Ba4Cd2Bi3As (Cm)

Ba4Cd2Bi3As was built from Sr2CdSb2 (Cmc21; itself a constructed crystal) by replacing Sb by Bi, then replacing Sr by Ba, then replacing 25% of the Bi by As in an ordered pattern.

We optimised the atoms and lattice with plane-wave r2SCAN in our DFT code, keeping the symmetry. For comparison we relaxed it with the hybrid HSE06 (our DFT code) and PBEsol (our DFT code).

Computing times, on virtual CPUs of a shared AMD EPYC server
Method | k-points | One run
r2SCAN (our DFT code) | 5×3×5 | 2.6 min on 1 CPU
PBEsol (our DFT code) | 5×3×5 | 76 s on 1 CPU
r2SCAN+SOC (our DFT code) | 5×3×5 | 2.9 min on 4 CPUs
PBE0 (our DFT code) | 4×2×4 | 2.7 min on 2 CPUs
HSE06 (our DFT code) | 4×2×4 | 2.4 min on 2 CPUs
One run is the wall time to compute the 10-atom cell from scratch, at fixed geometry with those k-points, plus any analysis of its bands, orbitals and charges, which differs between methods. Semilocal runs correct the energies, forces and stresses of PBE0 (our DFT code) and HSE06 (our DFT code) for a coarse k-mesh, and a single run's time leaves them out.

Spin-orbit coupling is left out of the properties listed below, though the crystal holds Bi. The HSE06 k-mesh is coarse, which can put its gap about 0.05 eV off.

data_Ba4Cd2Bi3As
_symmetry_space_group_name_H-M 'Cm'
_symmetry_Int_Tables_number 8
_cell_length_a 18.194
_cell_length_b 4.912
_cell_length_c 8.607
_cell_angle_alpha 90
_cell_angle_beta 90.49
_cell_angle_gamma 90
loop_
_atom_site_label
_atom_site_fract_x
_atom_site_fract_y
_atom_site_fract_z
Ba1 0.9617 0 0.5036
Ba2 0.031 0 0.9977
Ba3 0.7908 0 0.1301
Ba4 0.2171 0 0.6616
Cd1 0.5892 0 0.3468
Cd2 0.4065 0 0.8423
As1 0.8348 0 0.7657
Bi1 0.1717 0 0.2667
Bi2 0.5671 0 0.7057
Bi3 0.4302 0 0.2049

Property | r2SCAN | HSE06 | PBEsol
Band gap (eV) | 0.26 | 0.41 | 0.00
Formation energy (eV/atom) | −1.002 | −0.966 | −0.830
Volume per atom (Å³) | 38.46 | 38.35 | 36.70
Bulk modulus (GPa) | n/a | n/a | 32

The r2SCAN gap is so narrow that the bands may be crossed or inverted. PBE0 typically makes a semiconductor's gap 0.5 eV too wide. The hybrid PBE0 in our DFT code disagrees on the band gap, giving 0.94 eV. OFR2 in the program VASP has no result, as it failed a test of convergence.

At 0 K, r2SCAN finds no imaginary vibration at the zone centre. Its r2SCAN energy of mixing from Ba2CdBi2 and Ba2CdAs2 in the Cmc21 structure is +8 meV/atom.